Relaxed structures from a DFT study of Al on S's site in free-standing monolayer 2H-MoS2

They can include metastable forms and reference structures, such as a clean host or a free molecule. Learned potentials proposed many of the starting structures, and made any amorphous part.

A slab (AlMo36S71, charge +2, net moment 1 μB), relaxed in r2SCAN+rVV10:
108
Lattice="19.0338 0 0 -9.5169 16.4837 0 0 0 19" pbc="T T F"
S 0.001 1.825 7.537
S 6.341 1.84 7.605
S 9.518 1.837 7.611
S 12.694 1.84 7.605
S 3.167 1.85 7.558
S 15.868 1.85 7.559
S -1.603 4.582 7.587
S 1.604 4.582 7.586
S 4.761 4.589 7.617
S 7.933 4.584 7.617
S 11.103 4.584 7.617
S 14.274 4.589 7.617
S -3.183 7.315 7.625
S 0 7.316 7.622
S 3.184 7.315 7.624
S 6.35 7.328 7.622
S 9.518 7.328 7.621
S 12.685 7.328 7.622
S -4.765 10.068 7.619
S -1.59 10.063 7.616
S 1.591 10.063 7.616
S 4.766 10.068 7.619
S 7.934 10.07 7.619
S 11.101 10.07 7.62
S -6.355 12.816 7.61
S -3.178 12.816 7.608
S 0 12.815 7.609
S 3.179 12.816 7.608
S 6.356 12.816 7.61
S 9.518 12.812 7.612
S -7.962 15.556 7.566
S -4.768 15.568 7.597
S -1.589 15.57 7.604
S 1.59 15.57 7.604
S 4.769 15.568 7.597
S 7.963 15.556 7.566
Mo 0.001 0.024 9.104
Mo 3.132 0.019 9.126
Mo 15.903 0.019 9.126
Mo -1.547 2.736 9.085
Mo 1.548 2.736 9.085
Mo 6.334 0.005 9.156
Mo 9.517 0.002 9.162
Mo 12.701 0.005 9.156
Mo 4.74 2.749 9.157
Mo 7.927 2.75 9.169
Mo 11.108 2.749 9.169
Mo 14.295 2.749 9.158
Mo 0.001 5.461 9.16
Mo 3.178 5.483 9.181
Mo 6.35 5.496 9.178
Mo 9.518 5.496 9.177
Mo 12.686 5.496 9.179
Mo 15.857 5.483 9.182
Mo -1.59 8.229 9.177
Mo 1.591 8.229 9.176
Mo 4.764 8.239 9.182
Mo 7.933 8.242 9.18
Mo 11.102 8.242 9.181
Mo 14.27 8.239 9.182
Mo -3.176 10.987 9.171
Mo 0.001 10.982 9.168
Mo 3.177 10.986 9.171
Mo 6.351 10.991 9.174
Mo 9.518 10.989 9.177
Mo 12.684 10.991 9.175
Mo -4.77 13.739 9.16
Mo -1.59 13.737 9.161
Mo 1.591 13.737 9.161
Mo 4.771 13.739 9.16
Mo 7.941 13.745 9.165
Mo 11.093 13.745 9.165
S 3.102 1.827 10.68
S 6.328 1.829 10.717
S 9.517 1.829 10.722
S 12.706 1.829 10.717
S 15.933 1.827 10.68
S -1.556 4.539 10.749
S 1.558 4.539 10.748
S 4.77 4.568 10.728
S 7.934 4.574 10.733
S 11.101 4.574 10.733
S 14.265 4.568 10.728
S -3.177 7.322 10.734
S 0.001 7.307 10.723
S 3.178 7.322 10.734
S 6.35 7.326 10.739
S 9.517 7.325 10.738
S 12.685 7.326 10.74
S -4.762 10.078 10.732
S -1.587 10.07 10.727
S 1.588 10.07 10.726
S 4.763 10.078 10.732
S 7.932 10.076 10.736
S 11.103 10.076 10.736
S -6.35 12.832 10.723
S -3.179 12.828 10.719
S 0.001 12.823 10.717
S 3.18 12.828 10.719
S 6.351 12.832 10.722
S 9.517 12.825 10.727
S -7.965 15.622 10.683
S -4.791 15.584 10.697
S -1.594 15.571 10.714
S 1.595 15.571 10.714
S 4.792 15.584 10.697
S 7.966 15.621 10.683
Al 0.001 2.831 11.463

A slab (AlMo36S71, charge +2, net moment 1 μB), relaxed in r2SCAN+rVV10:
108
Lattice="19.0338 0 0 -9.5169 16.4837 0 0 0 19" pbc="T T F"
S -0.015 1.823 7.523
S 3.209 1.826 7.539
S 1.6 4.611 7.539
S 6.348 1.844 7.626
S 9.52 1.838 7.635
S 12.695 1.841 7.63
S 15.873 1.862 7.59
S -1.613 4.56 7.581
S 4.77 4.585 7.624
S 7.936 4.583 7.638
S 11.103 4.582 7.639
S 14.269 4.582 7.632
S -3.183 7.317 7.63
S -0.008 7.327 7.615
S 3.185 7.321 7.627
S 6.352 7.328 7.638
S 9.519 7.326 7.642
S 12.684 7.325 7.639
S -4.766 10.069 7.635
S -1.591 10.071 7.625
S 1.591 10.069 7.626
S 4.767 10.071 7.635
S 7.935 10.071 7.639
S 11.101 10.069 7.639
S -6.357 12.815 7.63
S -3.176 12.816 7.625
S 0.001 12.82 7.626
S 3.18 12.82 7.628
S 6.356 12.82 7.63
S 9.517 12.812 7.632
S -7.96 15.553 7.582
S -4.76 15.559 7.615
S -1.586 15.573 7.625
S 1.591 15.573 7.627
S 4.77 15.574 7.62
S 7.964 15.563 7.591
Mo 1.576 2.74 8.996
Mo 0.015 0.044 9.121
Mo 3.133 0.006 9.138
Mo 15.903 0.023 9.148
Mo -1.542 2.737 9.119
Mo -0.013 5.455 9.138
Mo 6.334 0.007 9.176
Mo 9.518 0.003 9.185
Mo 12.702 0.007 9.18
Mo 4.743 2.754 9.172
Mo 7.929 2.751 9.193
Mo 11.109 2.75 9.193
Mo 14.292 2.751 9.184
Mo 3.17 5.475 9.172
Mo 6.348 5.496 9.195
Mo 9.519 5.496 9.199
Mo 12.689 5.495 9.197
Mo 15.864 5.479 9.186
Mo -1.592 8.233 9.179
Mo 1.587 8.227 9.176
Mo 4.761 8.237 9.193
Mo 7.933 8.242 9.199
Mo 11.103 8.241 9.199
Mo 14.273 8.237 9.193
Mo -3.176 10.986 9.185
Mo 0 10.983 9.18
Mo 3.176 10.987 9.186
Mo 6.351 10.992 9.194
Mo 9.518 10.988 9.197
Mo 12.684 10.989 9.193
Mo -4.767 13.734 9.179
Mo -1.59 13.738 9.18
Mo 1.591 13.738 9.181
Mo 4.772 13.742 9.18
Mo 7.943 13.748 9.184
Mo 11.091 13.745 9.186
S 3.081 1.815 10.696
S 6.328 1.834 10.734
S 9.519 1.83 10.746
S 12.705 1.83 10.742
S 15.936 1.837 10.698
S -1.554 4.525 10.709
S 1.526 4.503 10.697
S 4.757 4.577 10.735
S 14.279 4.574 10.746
S -3.167 7.316 10.741
S -0.006 7.293 10.714
S 3.166 7.308 10.735
S -4.758 10.073 10.747
S -1.585 10.067 10.737
S 1.585 10.062 10.735
S 4.759 10.074 10.747
S -6.35 12.829 10.741
S -3.177 12.823 10.737
S 0.001 12.82 10.735
S 3.18 12.826 10.737
S 6.353 12.834 10.742
S 9.515 12.825 10.747
S -7.959 15.622 10.711
S -4.788 15.578 10.714
S -1.595 15.571 10.735
S 1.596 15.57 10.737
S 4.795 15.588 10.721
S 7.973 15.629 10.699
S 7.932 4.578 10.754
S 11.105 4.577 10.755
S 6.345 7.326 10.754
S 9.518 7.326 10.758
S 12.691 7.325 10.756
S 7.931 10.075 10.755
S 11.104 10.074 10.756
Al 0.783 2.268 11.477

A slab (AlMo36S71, charge +2, net moment 1 μB), relaxed in r2SCAN+rVV10:
108
Lattice="19.0338 0 0 -9.5169 16.4837 0 0 0 19" pbc="T T F"
S 3.204 1.825 7.741
S 15.831 1.825 7.74
S 0 1.837 7.8
S 6.357 1.832 7.787
S 9.517 1.831 7.79
S 12.677 1.832 7.785
S -1.59 4.605 7.822
S 1.592 4.605 7.822
S 4.762 4.6 7.812
S 7.934 4.592 7.801
S 11.1 4.592 7.8
S 14.273 4.6 7.811
S -3.183 7.313 7.841
S 3.184 7.314 7.843
S 6.35 7.341 7.824
S 9.517 7.343 7.818
S 12.685 7.341 7.823
S -4.767 10.073 7.833
S -1.59 10.052 7.835
S 1.591 10.051 7.835
S 4.768 10.072 7.833
S 7.937 10.085 7.832
S 11.098 10.085 7.832
S -6.363 12.825 7.828
S -3.179 12.806 7.815
S 0 12.8 7.813
S 3.179 12.806 7.815
S 6.364 12.825 7.828
S 9.517 12.83 7.841
S -7.971 15.57 7.808
S -4.764 15.557 7.8
S -1.586 15.556 7.794
S 1.587 15.556 7.794
S 4.765 15.556 7.799
S 7.972 15.57 7.807
S 0.001 7.302 7.859
Mo 3.156 0.018 9.341
Mo 6.345 0.001 9.347
Mo 12.689 0.001 9.346
Mo 15.879 0.018 9.34
Mo 1.651 2.727 9.293
Mo 4.768 2.747 9.342
Mo 7.935 2.75 9.349
Mo 11.1 2.75 9.348
Mo 14.266 2.747 9.34
Mo 17.383 2.727 9.292
Mo 0 16.481 9.347
Mo 0 0.042 9.364
Mo 0 5.467 9.417
Mo 3.191 5.484 9.396
Mo 6.357 5.501 9.371
Mo 9.517 5.501 9.363
Mo 12.678 5.501 9.369
Mo 15.844 5.484 9.395
Mo -1.591 8.224 9.402
Mo 1.592 8.224 9.402
Mo 4.768 8.242 9.394
Mo 7.935 8.25 9.384
Mo 11.1 8.25 9.384
Mo 14.267 8.242 9.393
Mo -3.177 10.983 9.384
Mo 0 10.976 9.382
Mo 3.177 10.983 9.385
Mo 6.353 10.997 9.39
Mo 9.517 10.998 9.396
Mo 12.682 10.997 9.39
Mo -4.764 13.736 9.37
Mo -1.588 13.731 9.362
Mo 1.588 13.731 9.362
Mo 4.764 13.736 9.369
Mo -7.938 13.755 9.396
Mo 7.939 13.755 9.396
S 3.18 1.822 10.897
S 6.351 1.83 10.903
S 9.518 1.828 10.904
S 12.684 1.83 10.901
S 15.853 1.822 10.895
S 4.793 4.564 10.923
S 7.942 4.573 10.918
S 11.094 4.573 10.917
S 14.241 4.563 10.921
S 6.359 7.324 10.942
S 9.518 7.323 10.935
S 12.676 7.324 10.941
S -4.764 10.08 10.945
S -1.589 10.07 10.945
S 1.59 10.07 10.945
S 4.765 10.08 10.946
S 7.933 10.077 10.949
S 11.102 10.077 10.949
S -6.342 12.835 10.942
S -3.172 12.827 10.928
S 0 12.822 10.923
S 3.173 12.827 10.927
S 6.343 12.835 10.942
S -7.944 15.629 10.918
S -4.767 15.581 10.904
S -1.587 15.571 10.907
S 1.588 15.571 10.907
S 4.768 15.581 10.903
S 7.944 15.629 10.917
S -1.591 4.551 11.023
S 1.592 4.551 11.022
S -3.19 7.32 10.951
S 0 7.319 10.959
S 3.191 7.32 10.953
S 9.517 12.831 10.954
Al 0 2.875 11.26

A slab (AlMo36S71, net moment 3 μB), relaxed in r2SCAN+rVV10:
108
Lattice="19.0338 0 0 -9.5169 16.4837 0 0 0 19" pbc="T T F"
S 0 1.831 7.709
S 3.198 1.825 7.724
S 15.838 1.826 7.725
S -1.593 4.602 7.725
S 1.593 4.603 7.724
S -7.913 15.549 7.725
S 7.913 15.549 7.724
S 6.352 1.833 7.783
S 9.517 1.833 7.793
S 12.683 1.833 7.782
S 4.764 4.581 7.781
S 7.933 4.58 7.794
S 11.102 4.58 7.793
S 14.271 4.581 7.78
S -3.177 7.33 7.782
S 0 7.337 7.773
S 3.178 7.33 7.782
S 6.347 7.327 7.794
S 9.517 7.326 7.798
S 12.688 7.327 7.794
S -4.76 10.072 7.793
S -1.587 10.076 7.787
S 1.588 10.076 7.787
S 4.76 10.072 7.793
S 7.931 10.071 7.794
S 11.104 10.071 7.794
S -6.343 12.814 7.783
S -3.17 12.818 7.788
S 0 12.82 7.79
S 3.17 12.817 7.787
S 6.343 12.814 7.782
S 9.518 12.815 7.781
S -4.748 15.562 7.775
S -1.583 15.567 7.788
S 1.582 15.567 7.787
S 4.749 15.562 7.773
Mo -1.587 2.748 9.238
Mo 1.59 2.748 9.236
Mo 9.516 16.481 9.237
Mo 3.16 0.007 9.303
Mo 6.344 0.001 9.337
Mo 9.517 0 9.346
Mo 12.691 0.001 9.336
Mo 15.874 0.006 9.302
Mo 4.75 2.744 9.325
Mo 7.929 2.747 9.348
Mo 11.106 2.747 9.347
Mo 14.285 2.743 9.324
Mo -3.165 5.488 9.324
Mo 0 5.48 9.302
Mo 3.165 5.488 9.324
Mo 6.343 5.493 9.346
Mo 12.692 5.493 9.346
Mo -4.757 8.239 9.347
Mo -1.587 8.24 9.336
Mo 1.587 8.239 9.336
Mo 4.757 8.239 9.347
Mo -6.345 10.991 9.348
Mo -3.172 10.989 9.346
Mo 0 10.988 9.344
Mo 3.172 10.989 9.346
Mo 6.346 10.991 9.347
Mo 9.517 10.991 9.346
Mo -7.932 13.746 9.325
Mo -4.761 13.737 9.337
Mo -1.587 13.737 9.345
Mo 1.587 13.736 9.344
Mo 4.76 13.736 9.336
Mo 7.932 13.745 9.324
Mo 9.517 5.494 9.352
Mo 7.931 8.242 9.352
Mo 11.104 8.242 9.352
S 3.114 1.828 10.857
S 6.328 1.831 10.893
S 9.518 1.831 10.903
S 12.706 1.831 10.892
S 15.92 1.828 10.856
S -1.554 4.53 10.857
S 1.554 4.529 10.856
S 4.745 4.571 10.886
S 7.927 4.577 10.905
S 11.108 4.576 10.905
S 14.29 4.57 10.886
S -3.163 7.312 10.893
S 0 7.304 10.877
S 3.164 7.311 10.892
S 6.341 7.323 10.905
S 9.517 7.326 10.908
S 12.693 7.323 10.905
S -4.757 10.073 10.903
S -1.585 10.067 10.899
S 1.585 10.067 10.899
S 4.758 10.073 10.903
S 7.931 10.078 10.905
S 11.103 10.078 10.905
S -6.353 12.835 10.893
S -3.176 12.824 10.899
S 0 12.82 10.9
S 3.177 12.824 10.898
S 6.352 12.835 10.892
S 9.517 12.837 10.886
S -7.959 15.622 10.857
S -4.777 15.579 10.878
S -1.591 15.57 10.899
S 1.592 15.569 10.898
S 4.777 15.578 10.877
S 7.956 15.619 10.856
Al 0.014 1.827 11.291

A slab (AlMo36S71, net moment 1 μB), relaxed in r2SCAN+rVV10:
108
Lattice="19.0338 0 0 -9.5169 16.4837 0 0 0 19" pbc="T T F"
S -0.006 1.836 7.722
S 3.201 1.824 7.727
S 15.839 1.829 7.737
S -1.595 4.597 7.739
S 1.591 4.605 7.735
S -7.912 15.549 7.73
S 7.912 15.551 7.734
S 6.352 1.834 7.788
S 9.517 1.833 7.8
S 12.682 1.833 7.79
S 4.764 4.582 7.787
S 7.933 4.581 7.801
S 11.101 4.581 7.802
S 14.27 4.582 7.789
S -3.177 7.33 7.792
S 0 7.334 7.786
S 3.178 7.331 7.791
S 6.347 7.328 7.803
S 9.517 7.327 7.807
S 12.687 7.328 7.803
S -4.76 10.073 7.802
S -1.586 10.075 7.797
S 1.588 10.075 7.797
S 4.761 10.072 7.802
S 7.931 10.072 7.803
S 11.103 10.072 7.803
S -6.344 12.814 7.79
S -3.169 12.816 7.794
S 0.001 12.819 7.798
S 3.171 12.817 7.796
S 6.343 12.814 7.791
S 9.517 12.816 7.789
S -4.743 15.559 7.775
S -1.58 15.566 7.793
S 1.584 15.567 7.795
S 4.75 15.563 7.784
Mo 0.005 0 9.243
Mo 1.594 2.742 9.241
Mo 3.167 0.005 9.305
Mo 6.345 0.001 9.341
Mo 12.69 0.002 9.345
Mo 15.875 0.008 9.314
Mo 4.751 2.743 9.33
Mo 14.281 2.744 9.334
Mo 17.437 2.748 9.26
Mo -3.166 5.489 9.335
Mo 0.001 5.477 9.315
Mo 3.166 5.488 9.332
Mo -1.587 8.239 9.347
Mo 1.587 8.239 9.346
Mo -7.932 13.748 9.332
Mo -4.759 13.736 9.342
Mo 4.761 13.737 9.345
Mo 7.933 13.747 9.333
Mo 9.518 0 9.353
Mo 7.929 2.747 9.354
Mo 11.105 2.747 9.355
Mo 6.343 5.493 9.354
Mo 9.517 5.494 9.36
Mo 12.69 5.494 9.354
Mo -4.757 8.24 9.356
Mo 4.757 8.24 9.357
Mo 7.931 8.243 9.361
Mo 11.103 8.243 9.361
Mo -6.346 10.992 9.356
Mo -3.172 10.989 9.354
Mo 0.001 10.987 9.353
Mo 3.173 10.989 9.355
Mo 6.346 10.992 9.357
Mo 9.517 10.992 9.355
Mo -1.586 13.736 9.351
Mo 1.588 13.736 9.353
S 3.116 1.821 10.865
S 6.329 1.83 10.898
S 9.516 1.83 10.91
S 12.703 1.831 10.901
S 15.909 1.829 10.87
S -1.56 4.533 10.869
S 1.558 4.526 10.864
S 4.745 4.57 10.893
S 7.926 4.576 10.913
S 11.107 4.577 10.913
S 14.287 4.572 10.896
S -3.165 7.313 10.903
S 0.001 7.304 10.888
S 3.164 7.311 10.902
S 6.341 7.323 10.914
S 9.517 7.326 10.917
S 12.693 7.324 10.914
S -4.758 10.075 10.911
S -1.585 10.068 10.908
S 1.586 10.067 10.908
S 4.758 10.074 10.912
S 7.932 10.079 10.914
S 11.103 10.079 10.914
S -6.351 12.837 10.9
S -3.176 12.824 10.905
S 0 12.821 10.908
S 3.177 12.824 10.907
S 6.353 12.836 10.902
S 9.518 12.838 10.895
S -7.951 15.628 10.865
S -4.773 15.577 10.882
S -1.591 15.57 10.904
S 1.591 15.569 10.906
S 4.777 15.578 10.886
S 7.96 15.621 10.863
Al 0.116 1.781 11.278

A slab (AlMo36S71, charge +1, net moment 2 μB), relaxed in r2SCAN+rVV10:
108
Lattice="19.0338 0 0 -9.5169 16.4837 0 0 0 19" pbc="T T F"
S 0.001 1.833 7.648
S 3.207 1.82 7.642
S 15.826 1.82 7.638
S 6.358 1.83 7.706
S 9.517 1.831 7.717
S 12.676 1.83 7.705
S -1.595 4.609 7.673
S 1.596 4.607 7.676
S 4.765 4.592 7.718
S 7.934 4.587 7.726
S 11.1 4.587 7.726
S 14.27 4.593 7.717
S -3.182 7.323 7.74
S 0 7.324 7.738
S 3.183 7.323 7.74
S 6.35 7.336 7.742
S 9.517 7.338 7.744
S 12.684 7.337 7.742
S -4.767 10.074 7.749
S -1.59 10.064 7.743
S 1.591 10.064 7.742
S 4.768 10.074 7.749
S -6.361 12.823 7.745
S -3.177 12.81 7.735
S 0 12.808 7.733
S 3.178 12.809 7.734
S 6.362 12.823 7.744
S -7.969 15.57 7.71
S -4.759 15.554 7.712
S -1.585 15.558 7.718
S 1.585 15.558 7.717
S 4.76 15.554 7.711
S 7.97 15.57 7.709
S 7.936 10.081 7.753
S 11.098 10.081 7.754
S 9.518 12.826 7.753
Mo 3.154 0.013 9.243
Mo 15.881 0.013 9.241
Mo 1.614 2.73 9.154
Mo 4.758 2.743 9.249
Mo 14.276 2.743 9.247
Mo 17.419 2.731 9.151
Mo 6.342 0.001 9.266
Mo 12.692 0 9.265
Mo 0.001 0.07 9.252
Mo 7.931 2.747 9.274
Mo 11.103 2.747 9.273
Mo 0 5.464 9.262
Mo 3.174 5.479 9.278
Mo 6.349 5.495 9.286
Mo 9.517 5.497 9.289
Mo 12.686 5.496 9.286
Mo 15.861 5.479 9.278
Mo -1.589 8.228 9.296
Mo 1.59 8.228 9.295
Mo 4.763 8.239 9.303
Mo 7.933 8.246 9.305
Mo 11.102 8.246 9.305
Mo 14.272 8.239 9.303
Mo -6.35 10.996 9.308
Mo -3.175 10.985 9.299
Mo 0 10.979 9.295
Mo 3.176 10.985 9.299
Mo 6.351 10.996 9.307
Mo 9.517 10.998 9.313
Mo -4.764 13.738 9.286
Mo -1.588 13.732 9.283
Mo 1.589 13.732 9.283
Mo 4.765 13.738 9.285
Mo -7.941 13.758 9.303
Mo 7.942 13.758 9.302
Mo 0 16.481 9.273
S 3.135 1.83 10.783
S 6.335 1.83 10.82
S 9.518 1.828 10.829
S 12.7 1.83 10.818
S 15.899 1.831 10.78
S -1.554 4.5 10.836
S 1.556 4.502 10.836
S 4.763 4.561 10.825
S 7.932 4.571 10.839
S 11.103 4.571 10.839
S 14.271 4.56 10.825
S -3.172 7.304 10.848
S 0 7.294 10.837
S 3.173 7.305 10.848
S -3.174 12.826 10.846
S 0.001 12.821 10.842
S 3.175 12.826 10.845
S -7.952 15.645 10.817
S -4.776 15.585 10.817
S -1.591 15.572 10.829
S 1.592 15.572 10.828
S 4.778 15.585 10.815
S 7.953 15.643 10.816
S 6.347 7.319 10.856
S 9.517 7.322 10.857
S 12.687 7.319 10.856
S -4.76 10.074 10.86
S -1.586 10.063 10.853
S 1.587 10.063 10.852
S 4.76 10.074 10.859
S 7.931 10.077 10.867
S 11.103 10.077 10.867
S -6.347 12.84 10.854
S 6.348 12.84 10.854
S 9.517 12.839 10.865
Al -0.005 2.607 11.362

A slab (AlMo36S71, charge +1), relaxed in r2SCAN+rVV10:
108
Lattice="19.0338 0 0 -9.5169 16.4837 0 0 0 19" pbc="T T F"
S -0.006 1.827 7.222
S 3.182 1.84 7.275
S 6.343 1.84 7.339
S 9.518 1.836 7.345
S 12.695 1.839 7.336
S 15.874 1.857 7.288
S -1.606 4.563 7.287
S 1.597 4.58 7.276
S 4.763 4.581 7.338
S 7.932 4.581 7.349
S 11.103 4.581 7.348
S 14.272 4.582 7.338
S -3.18 7.32 7.338
S -0.005 7.324 7.325
S 3.179 7.318 7.339
S 6.347 7.325 7.35
S 12.686 7.326 7.348
S -4.764 10.07 7.345
S -1.59 10.071 7.337
S 1.589 10.069 7.337
S 4.764 10.07 7.345
S 7.933 10.072 7.349
S 11.101 10.071 7.349
S -6.354 12.818 7.34
S -3.177 12.818 7.338
S 0 12.82 7.337
S 3.177 12.819 7.336
S 6.355 12.82 7.337
S 9.518 12.816 7.34
S -7.954 15.559 7.29
S -4.762 15.564 7.326
S -1.588 15.571 7.338
S 1.588 15.571 7.336
S 4.765 15.57 7.323
S 7.96 15.565 7.289
S 9.517 7.326 7.352
Mo 15.899 0.021 8.847
Mo 0.01 0.057 8.809
Mo -1.533 2.727 8.807
Mo 1.543 2.72 8.76
Mo 3.139 0.011 8.852
Mo 6.333 0.005 8.888
Mo 9.517 0.002 8.895
Mo 12.701 0.005 8.886
Mo 7.928 2.748 8.902
Mo 11.11 2.748 8.9
Mo 14.295 2.749 8.884
Mo 4.74 2.753 8.884
Mo -0.009 5.458 8.851
Mo 3.167 5.473 8.884
Mo 6.343 5.493 8.906
Mo 9.518 5.494 8.907
Mo 12.692 5.493 8.903
Mo 15.867 5.478 8.888
Mo -1.588 8.232 8.889
Mo 1.584 8.228 8.887
Mo 4.757 8.237 8.903
Mo 7.931 8.242 8.908
Mo 11.103 8.241 8.907
Mo 14.276 8.237 8.902
Mo -3.175 10.987 8.896
Mo 0 10.985 8.891
Mo 3.175 10.987 8.895
Mo 6.348 10.994 8.901
Mo 9.517 10.992 8.904
Mo 12.686 10.992 8.903
Mo -4.768 13.739 8.89
Mo -1.59 13.737 8.892
Mo 1.59 13.738 8.89
Mo 4.77 13.743 8.886
Mo 7.943 13.752 8.886
Mo 11.092 13.75 8.89
S 3.072 1.827 10.399
S 6.324 1.832 10.446
S 12.712 1.829 10.446
S 15.951 1.833 10.397
S -1.548 4.509 10.407
S 1.529 4.49 10.399
S 14.286 4.57 10.45
S -3.164 7.311 10.448
S -0.005 7.29 10.427
S 3.161 7.306 10.446
S -1.585 10.066 10.447
S 1.585 10.063 10.445
S -6.354 12.835 10.45
S -3.178 12.824 10.447
S 0.001 12.82 10.445
S 3.18 12.827 10.444
S 6.354 12.84 10.447
S -7.971 15.639 10.409
S -4.79 15.581 10.428
S -1.595 15.571 10.445
S 1.596 15.57 10.444
S 4.795 15.589 10.424
S 7.978 15.645 10.398
S 9.52 1.829 10.454
S 4.748 4.572 10.452
S 7.93 4.576 10.462
S 11.108 4.575 10.46
S 6.342 7.325 10.462
S 9.517 7.325 10.464
S 12.693 7.324 10.461
S -4.757 10.073 10.456
S 4.758 10.075 10.455
S 7.93 10.078 10.461
S 11.104 10.077 10.462
S 9.514 12.834 10.452
Al 0.803 2.285 11.778

A slab (AlMo36S71, charge +1, net moment 4 μB), relaxed in r2SCAN+rVV10:
108
Lattice="19.0338 0 0 -9.5169 16.4837 0 0 0 19" pbc="T T F"
S 0.001 1.831 7.706
S 3.201 1.825 7.718
S 15.836 1.825 7.719
S -1.594 4.605 7.719
S 1.595 4.606 7.717
S -7.911 15.547 7.719
S 7.912 15.548 7.718
S 6.354 1.833 7.776
S 9.518 1.833 7.787
S 12.682 1.833 7.775
S 4.766 4.582 7.773
S 7.934 4.58 7.788
S 11.102 4.58 7.788
S 14.27 4.582 7.773
S -3.178 7.332 7.776
S 0 7.341 7.767
S 3.179 7.332 7.775
S 6.348 7.327 7.788
S 9.518 7.326 7.792
S 12.688 7.327 7.788
S -4.759 10.073 7.788
S -1.587 10.078 7.781
S 1.588 10.078 7.781
S 4.76 10.072 7.787
S 7.932 10.071 7.788
S 11.104 10.071 7.788
S -6.342 12.812 7.777
S -3.169 12.817 7.782
S 0 12.821 7.785
S 3.17 12.817 7.781
S 6.342 12.812 7.775
S 9.518 12.814 7.774
S -4.745 15.561 7.768
S -1.581 15.567 7.782
S 1.582 15.567 7.781
S 4.746 15.56 7.767
Mo -1.587 2.748 9.228
Mo 1.591 2.749 9.225
Mo 9.517 16.48 9.226
Mo 3.162 0.007 9.293
Mo 6.345 0.001 9.329
Mo 9.517 0 9.339
Mo 12.69 0.001 9.328
Mo 15.872 0.006 9.292
Mo 4.752 2.744 9.315
Mo 7.93 2.747 9.34
Mo 11.106 2.747 9.34
Mo 14.284 2.744 9.315
Mo -3.165 5.489 9.315
Mo 0 5.482 9.292
Mo 3.166 5.489 9.315
Mo 6.344 5.493 9.338
Mo 9.518 5.494 9.345
Mo 12.691 5.494 9.338
Mo -4.757 8.24 9.34
Mo -1.587 8.241 9.328
Mo 1.588 8.241 9.328
Mo 4.758 8.24 9.34
Mo 7.931 8.242 9.345
Mo 11.104 8.242 9.345
Mo -6.345 10.991 9.341
Mo -3.171 10.989 9.339
Mo 0.001 10.988 9.337
Mo 3.172 10.989 9.339
Mo 6.346 10.99 9.34
Mo 9.518 10.991 9.338
Mo -7.931 13.745 9.316
Mo -4.759 13.736 9.329
Mo -1.586 13.737 9.338
Mo 1.587 13.736 9.337
Mo 4.76 13.736 9.328
Mo 7.932 13.745 9.315
S 3.114 1.829 10.845
S 15.921 1.828 10.844
S -1.553 4.53 10.844
S 1.555 4.53 10.843
S -7.958 15.622 10.845
S 7.957 15.619 10.843
S 6.329 1.831 10.883
S 9.518 1.831 10.894
S 12.707 1.831 10.882
S 4.745 4.571 10.875
S 7.928 4.577 10.896
S 11.108 4.577 10.895
S 14.29 4.571 10.875
S -3.163 7.312 10.882
S 0.001 7.305 10.866
S 3.165 7.311 10.882
S 6.342 7.323 10.896
S 9.518 7.326 10.9
S 12.694 7.323 10.896
S -4.757 10.073 10.894
S -1.584 10.068 10.89
S 1.586 10.067 10.89
S 4.758 10.074 10.893
S 7.932 10.078 10.896
S 11.103 10.078 10.896
S -6.352 12.835 10.883
S -3.176 12.824 10.89
S 0.001 12.82 10.892
S 3.177 12.824 10.89
S 6.353 12.835 10.882
S 9.517 12.837 10.876
S -4.776 15.579 10.867
S -1.591 15.57 10.89
S 1.592 15.569 10.89
S 4.777 15.578 10.866
Al 0.013 1.827 11.294
